Relaxed surfaces of TiVO4 (C2/m)

Miller indices refer to the conventional cell with roughly a = 12.2 Å, b = 3.7 Å, c = 6.4 Å, beta = 107.0°. A slab's termination, or an adsorbate's site, needn't be the most stable one. Unless it was free, the lattice is the bulk crystal's, which may come from another functional.

A (110) slab (24 O, 6 Ti and 6 V atoms, net moment 6 μB), relaxed in r2SCAN+U:
36
Lattice="6.3815 0 0 -1.7933 6.1952 0 0 0 24.3849" pbc="T T F"
O 2.139 1.351 7.323
O 1.986 5.398 7.842
O 4.022 3.164 7.931
V 3.76 1.318 8.028
O 5.61 0.835 8.123
Ti 3.742 4.864 8.451
Ti 0.982 1.123 8.774
O -0.801 5.401 8.826
O 0.695 3.1 9.031
V 1.008 4.705 9.328
O 2.945 0.923 9.621
O 2.872 4.633 10.037
O 0.751 1.096 10.814
O 0.735 5.056 11.268
V 2.578 1.114 11.519
O 2.822 2.724 11.85
O 4.388 0.49 11.976
Ti 2.614 4.691 12.007
Ti -0.228 0.87 12.396
O 4.382 5.072 12.427
O -0.435 2.838 12.561
V -0.193 4.448 12.887
O 1.65 0.505 13.138
O 1.637 4.467 13.593
O 5.893 0.924 14.368
O -0.559 4.643 14.785
V 1.375 0.855 15.077
O 1.685 2.46 15.375
O 3.186 0.162 15.582
Ti 1.41 4.439 15.63
Ti 5.024 0.7 15.955
O 3.156 4.722 16.285
V 5.013 4.247 16.378
O 4.749 2.4 16.471
O 0.396 0.164 16.565
O 0.25 4.215 17.084

A (110) slab with OH added as an adsorbate (1 H, 25 O, 6 Ti and 6 V atoms, net moment 5 μB), relaxed in r2SCAN+U with the first 12 atoms held:
38
Lattice="6.3815 0 0 -1.7933 6.1952 0 0 0 24.3849" pbc="T T F"
O 2.145 1.319 6.047
O 2.017 5.395 6.574
O 4.024 3.144 6.725
V 3.735 1.288 6.757
O 5.629 0.84 6.871
Ti 3.767 4.849 7.19
Ti 0.955 1.12 7.53
O -0.768 5.386 7.547
O 0.779 3.098 7.772
V 1.027 4.712 8.071
O 2.956 0.903 8.364
O 2.896 4.67 8.786
O 0.742 1.077 9.549
O 0.74 5.051 10.014
V 2.585 1.101 10.261
O 2.798 2.721 10.583
O 4.392 0.501 10.734
Ti 2.636 4.684 10.721
Ti -0.226 0.887 11.146
O 4.383 5.078 11.187
O -0.419 2.84 11.349
V -0.205 4.465 11.681
O 1.667 0.489 11.875
O 1.637 4.483 12.302
O 5.936 0.885 13.125
O -0.49 4.707 13.615
V 1.448 0.799 13.854
O 1.723 2.424 14.048
Ti 1.502 4.419 14.261
O 3.233 0.168 14.408
Ti 5.13 0.552 14.67
O 3.293 4.759 14.666
O 4.816 2.464 15.163
O 0.443 0.227 15.401
V 5.131 4.104 15.372
O 0.441 4.115 15.79
O 4.525 4.359 17.022
H 4.801 5.207 17.395

A (110) slab with O added as an adsorbate (25 O, 6 Ti and 6 V atoms, net moment 4 μB), relaxed in r2SCAN+U with the first 12 atoms held:
37
Lattice="6.3815 0 0 -1.7933 6.1952 0 0 0 24.3849" pbc="T T F"
O 2.145 1.319 6.047
O 2.017 5.395 6.574
O 4.024 3.144 6.725
V 3.735 1.288 6.757
O 5.629 0.84 6.871
Ti 3.767 4.849 7.19
Ti 0.955 1.12 7.53
O -0.768 5.386 7.547
O 0.779 3.098 7.772
V 1.027 4.712 8.071
O 2.956 0.903 8.364
O 2.896 4.67 8.786
O 0.747 1.062 9.551
O 0.745 5.073 10.015
V 2.579 1.096 10.251
O 2.807 2.711 10.563
O 4.385 0.495 10.73
Ti 2.645 4.677 10.729
Ti -0.25 0.888 11.146
O 4.394 5.074 11.167
O -0.431 2.812 11.315
V -0.194 4.439 11.658
O 1.655 0.534 11.916
O 1.658 4.435 12.296
O 5.869 0.835 13.112
O -0.472 4.739 13.501
V 1.491 0.681 13.845
O 1.613 2.333 14.02
O 3.132 0.184 14.304
Ti 1.361 4.31 14.283
Ti 5.098 0.578 14.677
O 3.176 4.776 14.826
O 4.71 2.311 15.24
O 0.502 0.231 15.29
V 4.879 4.045 15.587
O 0.321 4.115 15.738
O 4.469 4.2 17.086

A (110) slab with O added as an adsorbate (25 O, 6 Ti and 6 V atoms, net moment 4 μB), relaxed in r2SCAN+U with the first 12 atoms held:
37
Lattice="6.3815 0 0 -1.7933 6.1952 0 0 0 24.3849" pbc="T T F"
O 2.145 1.319 6.047
O 2.017 5.395 6.574
O 4.024 3.144 6.725
V 3.735 1.288 6.757
O 5.629 0.84 6.871
Ti 3.767 4.849 7.19
Ti 0.955 1.12 7.53
O -0.768 5.386 7.547
O 0.779 3.098 7.772
V 1.027 4.712 8.071
O 2.956 0.903 8.364
O 2.896 4.67 8.786
O 0.761 1.1 9.55
O 0.744 5.047 10.025
V 2.589 1.126 10.257
O 2.846 2.734 10.582
O 4.41 0.484 10.737
Ti 2.611 4.698 10.726
O 4.466 5.063 11.088
Ti -0.22 0.924 11.176
O -0.409 2.864 11.314
V -0.261 4.489 11.689
O 1.653 0.521 11.857
O 1.635 4.464 12.269
O 5.885 0.837 13.107
O -0.538 4.643 13.359
V 1.382 0.76 13.848
O 1.633 2.385 14.058
O 3.187 0.122 14.309
Ti 1.453 4.364 14.334
Ti 5.028 0.613 14.717
O 3.175 4.667 14.901
O 0.396 0.057 15.323
O 4.776 2.334 15.26
V 4.893 4.118 15.703
O 0.318 4.181 15.723
O 4.521 4.159 17.215

A (110) slab (24 O, 6 Ti and 6 V atoms, net moment 6 μB), relaxed in r2SCAN+U with the first 12 atoms held:
36
Lattice="6.3815 0 0 -1.7933 6.1952 0 0 0 24.3849" pbc="T T F"
O 2.145 1.319 6.047
O 2.017 5.395 6.574
O 4.024 3.144 6.725
V 3.735 1.288 6.757
O 5.629 0.84 6.871
Ti 3.767 4.849 7.19
Ti 0.955 1.12 7.53
O -0.768 5.386 7.547
O 0.779 3.098 7.772
V 1.027 4.712 8.071
O 2.956 0.903 8.364
O 2.896 4.67 8.786
O 0.751 1.061 9.549
O 0.744 5.073 10.011
V 2.577 1.099 10.248
O 2.803 2.712 10.577
O 4.384 0.498 10.721
Ti 2.634 4.676 10.744
Ti 6.128 0.871 11.143
O 4.395 5.072 11.172
O -0.411 2.822 11.281
V -0.18 4.432 11.639
O 1.651 0.525 11.917
O 1.656 4.473 12.308
O 5.873 0.892 13.09
O -0.502 4.641 13.52
V 1.456 0.769 13.823
O 1.616 2.399 14.041
O 3.099 0.227 14.242
Ti 1.366 4.361 14.394
Ti 5.025 0.679 14.662
O 3.084 4.862 15.048
V 4.935 4.201 15.149
O 0.492 0.245 15.236
O 4.708 2.323 15.24
O 0.335 4.227 15.815

A (110) slab with O2H added as an adsorbate (1 H, 26 O, 6 Ti and 6 V atoms, net moment 5 μB), relaxed in r2SCAN+U with the first 12 atoms held:
39
Lattice="6.3815 0 0 -1.7933 6.1952 0 0 0 24.3849" pbc="T T F"
O 2.145 1.319 6.047
O 2.017 5.395 6.574
O 4.024 3.144 6.725
V 3.735 1.288 6.757
O 5.629 0.84 6.871
Ti 3.767 4.849 7.19
Ti 0.955 1.12 7.53
O -0.768 5.386 7.547
O 0.779 3.098 7.772
V 1.027 4.712 8.071
O 2.956 0.903 8.364
O 2.896 4.67 8.786
O 0.743 1.086 9.555
O 0.734 5.047 10.013
V 2.594 1.102 10.261
O 2.822 2.719 10.568
O 4.401 0.499 10.732
Ti 2.626 4.693 10.732
Ti -0.211 0.871 11.148
O 4.381 5.078 11.204
O -0.437 2.834 11.364
V -0.198 4.456 11.68
O 1.679 0.486 11.878
O 1.639 4.467 12.297
O 5.96 0.895 13.144
O -0.485 4.685 13.62
V 1.473 0.822 13.846
O 1.793 2.436 14.018
Ti 1.485 4.424 14.297
O 3.263 0.179 14.364
Ti 5.139 0.559 14.681
O 3.305 4.772 14.743
O 4.787 2.446 15.201
V 5.103 4.096 15.333
O 0.49 0.265 15.413
O 0.469 4.113 15.776
O 4.699 4.354 17.053
H -1.006 6.083 17.084
O -1.182 5.407 17.791

A (110) slab with O2H added as an adsorbate (1 H, 26 O, 6 Ti and 6 V atoms, net moment 5 μB), relaxed in r2SCAN+U with the first 12 atoms held:
39
Lattice="6.3815 0 0 -1.7933 6.1952 0 0 0 24.3849" pbc="T T F"
O 2.145 1.319 6.047
O 2.017 5.395 6.574
O 4.024 3.144 6.725
V 3.735 1.288 6.757
O 5.629 0.84 6.871
Ti 3.767 4.849 7.19
Ti 0.955 1.12 7.53
O -0.768 5.386 7.547
O 0.779 3.098 7.772
V 1.027 4.712 8.071
O 2.956 0.903 8.364
O 2.896 4.67 8.786
O 0.742 1.085 9.542
O 0.738 5.051 10.021
V 2.587 1.103 10.258
O 2.81 2.721 10.569
O 4.392 0.495 10.722
Ti 2.621 4.69 10.738
Ti -0.219 0.869 11.125
O 4.383 5.068 11.178
O -0.421 2.821 11.378
V -0.199 4.452 11.68
O 1.656 0.515 11.882
O 1.652 4.469 12.339
O 5.885 0.818 13.111
O -0.508 4.707 13.573
V 1.379 0.802 13.851
O 1.621 2.438 14.106
Ti 1.285 4.419 14.3
O 3.169 0.156 14.392
Ti 5.072 0.542 14.659
O 4.763 2.462 15.045
O 3.166 4.753 14.954
O 0.379 0.202 15.375
V 4.883 4.068 15.555
O 0.213 4.194 15.868
O 4.286 3.504 17.171
O 4.402 4.857 17.631
H 3.47 5.135 17.649

A (110) slab with O2H added as an adsorbate (1 H, 26 O, 6 Ti and 6 V atoms, net moment 5 μB), relaxed in r2SCAN+U with the first 12 atoms held:
39
Lattice="6.3815 0 0 -1.7933 6.1952 0 0 0 24.3849" pbc="T T F"
O 2.145 1.319 6.047
O 2.017 5.395 6.574
O 4.024 3.144 6.725
V 3.735 1.288 6.757
O 5.629 0.84 6.871
Ti 3.767 4.849 7.19
Ti 0.955 1.12 7.53
O -0.768 5.386 7.547
O 0.779 3.098 7.772
V 1.027 4.712 8.071
O 2.956 0.903 8.364
O 2.896 4.67 8.786
O 0.752 1.083 9.572
O 0.736 5.059 10.005
V 2.588 1.105 10.257
O 2.832 2.717 10.571
O 4.411 0.501 10.714
Ti 2.648 4.702 10.718
Ti -0.222 0.878 11.186
O 4.391 5.082 11.214
O -0.441 2.84 11.319
V -0.188 4.449 11.654
O 1.687 0.485 11.905
O 1.648 4.484 12.268
O 5.917 0.939 13.144
O -0.421 4.609 13.605
V 1.553 0.689 13.853
O 1.775 2.467 14.018
Ti 1.574 4.241 14.227
O 3.312 0.202 14.352
O 3.387 4.752 14.545
Ti 5.14 0.512 14.686
O 0.647 0.222 15.275
O 4.921 2.471 15.252
V -1.185 4.134 15.323
O 0.48 4.192 15.837
O 4.302 4.572 16.898
O 3.433 5.699 16.938
H 2.603 5.273 17.209

A (110) slab with O2H added as an adsorbate (1 H, 26 O, 6 Ti and 6 V atoms, net moment 5 μB), relaxed in r2SCAN+U with the first 12 atoms held:
39
Lattice="6.3815 0 0 -1.7933 6.1952 0 0 0 24.3849" pbc="T T F"
O 2.145 1.319 6.047
O 2.017 5.395 6.574
O 4.024 3.144 6.725
V 3.735 1.288 6.757
O 5.629 0.84 6.871
Ti 3.767 4.849 7.19
Ti 0.955 1.12 7.53
O -0.768 5.386 7.547
O 0.779 3.098 7.772
V 1.027 4.712 8.071
O 2.956 0.903 8.364
O 2.896 4.67 8.786
O 0.742 1.068 9.56
O 0.739 5.055 10.005
V 2.58 1.102 10.259
O 2.798 2.721 10.582
O 4.391 0.496 10.745
Ti 2.644 4.687 10.714
Ti -0.231 0.885 11.176
O 4.384 5.077 11.198
O -0.428 2.838 11.299
V -0.206 4.451 11.653
O 1.67 0.485 11.88
O 1.628 4.481 12.281
O 5.955 0.943 13.152
O -0.463 4.603 13.592
V 1.489 0.854 13.828
O 1.765 2.469 14.078
Ti 1.537 4.447 14.23
O 3.273 0.185 14.378
O 3.35 4.753 14.514
Ti 5.177 0.555 14.738
O 4.918 2.482 15.233
O 0.552 0.184 15.315
V 5.171 4.168 15.31
O 0.454 4.224 15.826
O 4.233 4.517 16.881
O 3.347 5.626 16.96
H 2.517 5.175 17.193

A (110) slab with O2H added as an adsorbate (1 H, 26 O, 6 Ti and 6 V atoms, net moment 5 μB), relaxed in r2SCAN+U with the first 12 atoms held:
39
Lattice="6.3815 0 0 -1.7933 6.1952 0 0 0 24.3849" pbc="T T F"
O 2.145 1.319 6.047
O 2.017 5.395 6.574
O 4.024 3.144 6.725
V 3.735 1.288 6.757
O 5.629 0.84 6.871
Ti 3.767 4.849 7.19
Ti 0.955 1.12 7.53
O -0.768 5.386 7.547
O 0.779 3.098 7.772
V 1.027 4.712 8.071
O 2.956 0.903 8.364
O 2.896 4.67 8.786
O 0.743 1.077 9.549
O 0.74 5.052 10.013
V 2.587 1.103 10.26
O 2.802 2.721 10.582
O 4.393 0.501 10.734
Ti 2.636 4.685 10.725
Ti -0.225 0.884 11.145
O 4.386 5.079 11.186
O -0.42 2.836 11.35
V -0.198 4.461 11.676
O 1.668 0.494 11.876
O 1.639 4.482 12.299
O 5.938 0.881 13.131
O -0.489 4.706 13.609
V 1.453 0.812 13.844
O 1.723 2.432 14.046
Ti 1.487 4.427 14.283
O 3.242 0.189 14.375
Ti 5.116 0.569 14.674
O 3.291 4.777 14.711
O 4.796 2.461 15.174
V 5.1 4.114 15.334
O 0.454 0.246 15.415
O 0.45 4.162 15.778
O 4.635 4.334 17.043
H -1.132 6.083 17.112
O -1.367 5.418 17.809

A (110) slab with OH added as an adsorbate (1 H, 25 O, 6 Ti and 6 V atoms, net moment 5 μB), relaxed in r2SCAN+U with the first 12 atoms held:
38
Lattice="6.3815 0 0 -1.7933 6.1952 0 0 0 24.3849" pbc="T T F"
O 2.145 1.319 6.047
O 2.017 5.395 6.574
O 4.024 3.144 6.725
V 3.735 1.288 6.757
O 5.629 0.84 6.871
Ti 3.767 4.849 7.19
Ti 0.955 1.12 7.53
O -0.768 5.386 7.547
O 0.779 3.098 7.772
V 1.027 4.712 8.071
O 2.956 0.903 8.364
O 2.896 4.67 8.786
O 0.752 1.078 9.575
O 0.742 5.056 9.987
V 2.558 1.119 10.254
O 2.834 2.726 10.575
Ti 2.641 4.699 10.717
O 4.371 0.471 10.775
O -0.493 2.839 11.205
O 4.39 5.069 11.16
Ti -0.253 0.873 11.254
V -0.193 4.429 11.535
O 1.657 0.486 11.888
O 1.616 4.415 12.295
O 5.945 0.973 13.165
O -0.596 4.532 13.432
V 1.392 0.901 13.8
O 3.222 0.146 14.24
O 1.757 2.475 14.162
Ti 1.517 4.467 14.265
O 3.228 4.743 14.904
Ti 5.009 0.611 14.992
O 4.706 2.612 15.017
V 5.127 4.242 14.98
O 0.479 0.092 15.274
O 0.292 4.223 15.741
O 4.583 0.646 16.751
H 3.997 1.275 17.18

A (110) slab with OH added as an adsorbate (1 H, 25 O, 6 Ti and 6 V atoms, net moment 5 μB), relaxed in r2SCAN+U with the first 12 atoms held:
38
Lattice="6.3815 0 0 -1.7933 6.1952 0 0 0 24.3849" pbc="T T F"
O 2.145 1.319 6.047
O 2.017 5.395 6.574
O 4.024 3.144 6.725
V 3.735 1.288 6.757
O 5.629 0.84 6.871
Ti 3.767 4.849 7.19
Ti 0.955 1.12 7.53
O -0.768 5.386 7.547
O 0.779 3.098 7.772
V 1.027 4.712 8.071
O 2.956 0.903 8.364
O 2.896 4.67 8.786
O 0.752 1.07 9.568
O 0.748 5.053 9.991
V 2.55 1.12 10.254
O 2.8 2.732 10.591
Ti 2.654 4.694 10.712
O 4.367 0.477 10.77
O 4.401 5.061 11.132
O -0.434 2.839 11.246
Ti 6.114 0.876 11.257
V -0.184 4.446 11.544
O 1.649 0.49 11.886
O 1.629 4.459 12.309
O 5.913 0.9 13.154
O -0.607 4.597 13.442
V 1.351 0.885 13.806
O 1.638 2.481 14.145
O 3.181 0.161 14.292
Ti 1.524 4.47 14.262
O 3.209 4.729 14.9
Ti 4.969 0.63 15.019
O 4.75 2.612 14.96
V 5.124 4.256 14.985
O 0.429 0.11 15.308
O 0.269 4.255 15.76
O 4.519 0.653 16.77
H 3.691 0.97 17.141

A (110) slab with OH added as an adsorbate (1 H, 25 O, 6 Ti and 6 V atoms, net moment 5 μB), relaxed in r2SCAN+U with the first 12 atoms held:
38
Lattice="6.3815 0 0 -1.7933 6.1952 0 0 0 24.3849" pbc="T T F"
O 2.145 1.319 6.047
O 2.017 5.395 6.574
O 4.024 3.144 6.725
V 3.735 1.288 6.757
O 5.629 0.84 6.871
Ti 3.767 4.849 7.19
Ti 0.955 1.12 7.53
O -0.768 5.386 7.547
O 0.779 3.098 7.772
V 1.027 4.712 8.071
O 2.956 0.903 8.364
O 2.896 4.67 8.786
O 0.759 1.063 9.564
O 0.745 5.057 9.998
V 2.56 1.117 10.248
O 2.81 2.728 10.578
Ti 2.647 4.686 10.715
O 4.369 0.48 10.758
O 4.402 5.057 11.131
Ti 6.116 0.86 11.226
O -0.431 2.815 11.269
V -0.19 4.424 11.578
O 1.667 0.527 11.901
O 1.634 4.453 12.304
O 5.948 0.837 13.123
O -0.551 4.662 13.45
V 1.357 0.821 13.798
O 1.574 2.435 14.064
O 3.089 0.199 14.238
Ti 1.44 4.438 14.265
O 3.165 4.744 14.834
Ti 4.897 0.724 14.969
O 4.703 2.497 14.972
V 5.043 4.291 15.034
O 0.516 0.214 15.235
O 0.254 4.233 15.754
O 4.593 0.439 16.746
H 4.446 1.174 17.347

A (110) slab with O added as an adsorbate (25 O, 6 Ti and 6 V atoms, net moment 4 μB), relaxed in r2SCAN+U with the first 12 atoms held:
37
Lattice="6.3815 0 0 -1.7933 6.1952 0 0 0 24.3849" pbc="T T F"
O 2.145 1.319 6.047
O 2.017 5.395 6.574
O 4.024 3.144 6.725
V 3.735 1.288 6.757
O 5.629 0.84 6.871
Ti 3.767 4.849 7.19
Ti 0.955 1.12 7.53
O -0.768 5.386 7.547
O 0.779 3.098 7.772
V 1.027 4.712 8.071
O 2.956 0.903 8.364
O 2.896 4.67 8.786
O 0.766 1.076 9.563
O 0.735 5.058 9.985
V 2.563 1.119 10.258
O 2.819 2.729 10.588
Ti 2.612 4.699 10.719
O 4.357 0.467 10.771
O -0.517 2.836 11.144
O 4.374 5.071 11.129
Ti 6.13 0.864 11.217
V -0.228 4.413 11.518
O 1.666 0.481 11.904
O 1.573 4.413 12.306
O 5.995 1.005 13.082
O -0.694 4.507 13.399
V 1.294 0.875 13.819
O 1.657 2.446 14.147
O 3.018 0.142 14.243
Ti 1.402 4.465 14.263
O 4.579 2.606 14.937
V 4.987 4.202 14.935
O 3.13 4.754 14.874
O 0.482 0.186 15.217
Ti 4.829 0.617 15.204
O 0.155 4.204 15.707
O 4.475 0.594 16.768

A (110) slab with O added as an adsorbate (25 O, 6 Ti and 6 V atoms, net moment 4 μB), relaxed in r2SCAN+U with the first 12 atoms held:
37
Lattice="6.3815 0 0 -1.7933 6.1952 0 0 0 24.3849" pbc="T T F"
O 2.145 1.319 6.047
O 2.017 5.395 6.574
O 4.024 3.144 6.725
V 3.735 1.288 6.757
O 5.629 0.84 6.871
Ti 3.767 4.849 7.19
Ti 0.955 1.12 7.53
O -0.768 5.386 7.547
O 0.779 3.098 7.772
V 1.027 4.712 8.071
O 2.956 0.903 8.364
O 2.896 4.67 8.786
O 0.766 1.067 9.558
O 0.741 5.055 9.988
V 2.556 1.122 10.259
O 2.79 2.734 10.603
Ti 2.627 4.695 10.714
O 4.353 0.472 10.77
O 4.386 5.062 11.102
Ti 6.119 0.865 11.221
O -0.457 2.833 11.188
V -0.217 4.43 11.525
O 1.655 0.487 11.902
O 1.586 4.453 12.318
O 5.965 0.927 13.084
O -0.706 4.554 13.402
V 1.273 0.861 13.832
O 1.548 2.46 14.123
O 2.981 0.153 14.268
Ti 1.42 4.461 14.262
O 4.609 2.618 14.903
V 4.997 4.222 14.939
O 3.116 4.765 14.888
O 0.458 0.195 15.239
Ti 4.801 0.64 15.203
O 0.149 4.23 15.717
O 4.444 0.631 16.767

A (110) slab with O2H added as an adsorbate (1 H, 26 O, 6 Ti and 6 V atoms, net moment 5 μB), relaxed in r2SCAN+U with the first 12 atoms held:
39
Lattice="6.3815 0 0 -1.7933 6.1952 0 0 0 24.3849" pbc="T T F"
O 2.145 1.319 6.047
O 2.017 5.395 6.574
O 4.024 3.144 6.725
V 3.735 1.288 6.757
O 5.629 0.84 6.871
Ti 3.767 4.849 7.19
Ti 0.955 1.12 7.53
O -0.768 5.386 7.547
O 0.779 3.098 7.772
V 1.027 4.712 8.071
O 2.956 0.903 8.364
O 2.896 4.67 8.786
O 0.749 1.068 9.573
O 0.735 5.061 9.989
V 2.562 1.108 10.25
O 2.813 2.722 10.582
Ti 2.636 4.7 10.713
O 4.378 0.48 10.761
Ti -0.25 0.882 11.232
O -0.501 2.847 11.155
O 4.374 5.08 11.21
V -0.21 4.421 11.567
O 1.668 0.47 11.886
O 1.597 4.451 12.274
O 5.978 1.073 13.15
O -0.541 4.361 13.497
V 1.485 0.988 13.76
O 1.854 2.553 14.163
Ti 1.535 4.498 14.234
O 3.268 0.204 14.262
O 3.326 4.766 14.579
Ti 5.12 0.617 14.871
O 0.611 0.15 15.139
V 5.16 4.205 15.092
O 4.794 2.542 15.283
O 0.351 4.294 15.793
O 3.286 6.186 16.717
O 4.149 5.067 16.983
H -1.503 5.507 17.451

A (110) slab with O2H added as an adsorbate (1 H, 26 O, 6 Ti and 6 V atoms, net moment 5 μB), relaxed in r2SCAN+U with the first 12 atoms held:
39
Lattice="6.3815 0 0 -1.7933 6.1952 0 0 0 24.3849" pbc="T T F"
O 2.145 1.319 6.047
O 2.017 5.395 6.574
O 4.024 3.144 6.725
V 3.735 1.288 6.757
O 5.629 0.84 6.871
Ti 3.767 4.849 7.19
Ti 0.955 1.12 7.53
O -0.768 5.386 7.547
O 0.779 3.098 7.772
V 1.027 4.712 8.071
O 2.956 0.903 8.364
O 2.896 4.67 8.786
O 0.757 1.078 9.581
O 0.742 5.051 9.999
V 2.572 1.119 10.248
O 2.858 2.724 10.559
Ti 2.65 4.697 10.712
O 4.386 0.474 10.766
O 4.405 5.06 11.162
Ti -0.242 0.855 11.251
O -0.477 2.814 11.282
V -0.188 4.414 11.583
O 1.68 0.525 11.895
O 1.646 4.408 12.283
O 5.998 0.866 13.176
O -0.509 4.64 13.465
V 1.453 0.838 13.801
O 3.181 0.196 14.137
O 1.719 2.445 14.07
Ti 1.492 4.455 14.241
O 3.219 4.775 14.889
Ti 5.006 0.738 14.999
O 4.725 2.523 15.008
V 5.095 4.286 15.06
O 0.643 0.236 15.239
O 0.347 4.271 15.758
O 3.782 0.588 16.765
O 5.216 0.504 16.862
H 1.685 5.865 16.901

A (110) slab with O2H added as an adsorbate (1 H, 26 O, 6 Ti and 6 V atoms, net moment 5 μB), relaxed in r2SCAN+U with the first 12 atoms held:
39
Lattice="6.3815 0 0 -1.7933 6.1952 0 0 0 24.3849" pbc="T T F"
O 2.145 1.319 6.047
O 2.017 5.395 6.574
O 4.024 3.144 6.725
V 3.735 1.288 6.757
O 5.629 0.84 6.871
Ti 3.767 4.849 7.19
Ti 0.955 1.12 7.53
O -0.768 5.386 7.547
O 0.779 3.098 7.772
V 1.027 4.712 8.071
O 2.956 0.903 8.364
O 2.896 4.67 8.786
O 0.751 1.082 9.574
O 0.744 5.054 9.991
V 2.561 1.12 10.254
O 2.832 2.727 10.578
Ti 2.643 4.703 10.72
O 4.379 0.477 10.763
Ti -0.246 0.869 11.244
O 4.396 5.066 11.153
O -0.469 2.838 11.251
V -0.186 4.439 11.551
O 1.659 0.49 11.888
O 1.629 4.441 12.305
O 5.929 0.924 13.163
O -0.581 4.582 13.447
V 1.371 0.876 13.815
O 1.701 2.467 14.148
O 3.195 0.158 14.296
Ti 1.523 4.452 14.277
Ti 4.973 0.648 14.937
O 3.217 4.722 14.866
O 4.72 2.624 14.981
V 5.128 4.263 14.994
O 0.446 0.092 15.29
O 0.284 4.226 15.759
O 4.606 0.598 16.745
O 5.579 0.608 17.768
H 5.005 0.73 18.538

A (110) slab with O2H added as an adsorbate (1 H, 26 O, 6 Ti and 6 V atoms, net moment 5 μB), relaxed in r2SCAN+U with the first 12 atoms held:
39
Lattice="6.3815 0 0 -1.7933 6.1952 0 0 0 24.3849" pbc="T T F"
O 2.145 1.319 6.047
O 2.017 5.395 6.574
O 4.024 3.144 6.725
V 3.735 1.288 6.757
O 5.629 0.84 6.871
Ti 3.767 4.849 7.19
Ti 0.955 1.12 7.53
O -0.768 5.386 7.547
O 0.779 3.098 7.772
V 1.027 4.712 8.071
O 2.956 0.903 8.364
O 2.896 4.67 8.786
O 0.76 1.073 9.578
O 0.738 5.059 9.999
V 2.58 1.116 10.243
O 2.852 2.722 10.559
Ti 2.637 4.693 10.72
O 4.388 0.478 10.754
Ti -0.241 0.851 11.219
O -0.497 2.81 11.245
O 4.395 5.07 11.178
V -0.202 4.398 11.596
O 1.699 0.523 11.907
O 1.624 4.415 12.272
O 6.003 0.92 13.149
O -0.496 4.582 13.483
V 1.469 0.85 13.779
O 1.73 2.441 14.06
O 3.185 0.217 14.222
Ti 1.453 4.458 14.252
O 3.268 4.738 14.603
Ti 5.043 0.723 14.889
V 5.055 4.317 15.132
O 0.642 0.238 15.209
O 4.774 2.457 15.182
O 0.343 4.253 15.76
O 4.984 0.102 16.715
O 3.959 5.113 17.024
H 4.613 5.492 17.63

A (110) slab with O2H added as an adsorbate (1 H, 26 O, 6 Ti and 6 V atoms, net moment 5 μB), relaxed in r2SCAN+U with the first 12 atoms held:
39
Lattice="6.3815 0 0 -1.7933 6.1952 0 0 0 24.3849" pbc="T T F"
O 2.145 1.319 6.047
O 2.017 5.395 6.574
O 4.024 3.144 6.725
V 3.735 1.288 6.757
O 5.629 0.84 6.871
Ti 3.767 4.849 7.19
Ti 0.955 1.12 7.53
O -0.768 5.386 7.547
O 0.779 3.098 7.772
V 1.027 4.712 8.071
O 2.956 0.903 8.364
O 2.896 4.67 8.786
O 0.749 1.078 9.584
O 0.743 5.055 9.988
V 2.559 1.117 10.254
O 2.846 2.724 10.569
Ti 2.65 4.701 10.712
O 4.379 0.471 10.782
O -0.494 2.835 11.213
O 4.396 5.069 11.175
Ti -0.248 0.873 11.273
V -0.186 4.424 11.541
O 1.659 0.487 11.887
O 1.629 4.406 12.278
O 5.96 0.978 13.204
O -0.579 4.511 13.441
V 1.439 0.928 13.796
O 3.259 0.162 14.165
O 1.8 2.505 14.154
Ti 1.577 4.494 14.245
O 3.259 4.799 14.932
Ti 5.031 0.686 15.008
V -1.2 4.297 15.007
O 4.75 2.663 15.088
O 0.562 0.115 15.259
O 0.372 4.3 15.752
O 3.76 0.797 16.778
O 5.188 0.604 16.873
H 1.602 6.109 16.975

A (110) slab with O2H added as an adsorbate (1 H, 26 O, 6 Ti and 6 V atoms, net moment 5 μB), relaxed in r2SCAN+U with the first 12 atoms held:
39
Lattice="6.3815 0 0 -1.7933 6.1952 0 0 0 24.3849" pbc="T T F"
O 2.145 1.319 6.047
O 2.017 5.395 6.574
O 4.024 3.144 6.725
V 3.735 1.288 6.757
O 5.629 0.84 6.871
Ti 3.767 4.849 7.19
Ti 0.955 1.12 7.53
O -0.768 5.386 7.547
O 0.779 3.098 7.772
V 1.027 4.712 8.071
O 2.956 0.903 8.364
O 2.896 4.67 8.786
O 0.755 1.052 9.579
O 0.74 5.071 9.994
V 2.576 1.103 10.245
O 2.815 2.716 10.572
Ti 2.642 4.683 10.722
O 4.388 0.492 10.759
Ti 6.127 0.867 11.218
O -0.46 2.817 11.221
O 4.389 5.078 11.207
V -0.2 4.409 11.601
O 1.698 0.5 11.916
O 1.617 4.451 12.246
O 6.012 0.97 13.16
O -0.448 4.51 13.525
V 1.561 0.87 13.776
O 1.804 2.473 14.008
O 3.214 0.234 14.228
Ti 1.434 4.416 14.273
O 3.309 4.821 14.52
Ti 5.143 0.555 14.824
V 5.032 4.124 15.147
O 0.702 0.293 15.18
O 4.761 2.458 15.258
O 0.449 4.243 15.759
O 3.363 6.185 16.7
O 4.226 5.046 16.924
H -1.41 5.465 17.384

A (110) slab (24 O, 6 Ti and 6 V atoms, net moment 6 μB), relaxed in r2SCAN+U with the first 12 atoms held:
36
Lattice="6.3815 0 0 -1.7933 6.1952 0 0 0 24.3849" pbc="T T F"
O 2.145 1.319 6.047
O 2.017 5.395 6.574
O 4.024 3.144 6.725
V 3.735 1.288 6.757
O 5.629 0.84 6.871
Ti 3.767 4.849 7.19
Ti 0.955 1.12 7.53
O -0.768 5.386 7.547
O 0.779 3.098 7.772
V 1.027 4.712 8.071
O 2.956 0.903 8.364
O 2.896 4.67 8.786
O 0.744 1.074 9.542
O 0.747 5.055 10.012
V 2.572 1.11 10.253
O 2.79 2.725 10.59
O 4.379 0.496 10.729
Ti 2.633 4.684 10.738
Ti -0.246 0.881 11.145
O 4.39 5.069 11.153
O -0.404 2.839 11.3
V -0.185 4.456 11.63
O 1.639 0.508 11.871
O 1.643 4.493 12.343
O 5.871 0.888 13.098
O -0.569 4.67 13.521
V 1.36 0.848 13.814
O 1.606 2.466 14.108
O 3.156 0.179 14.339
Ti 1.433 4.442 14.354
Ti 5.001 0.714 14.694
O 3.142 4.724 15.012
V 5.035 4.274 15.126
O 4.743 2.423 15.151
O 0.369 0.172 15.313
O 0.243 4.245 15.838
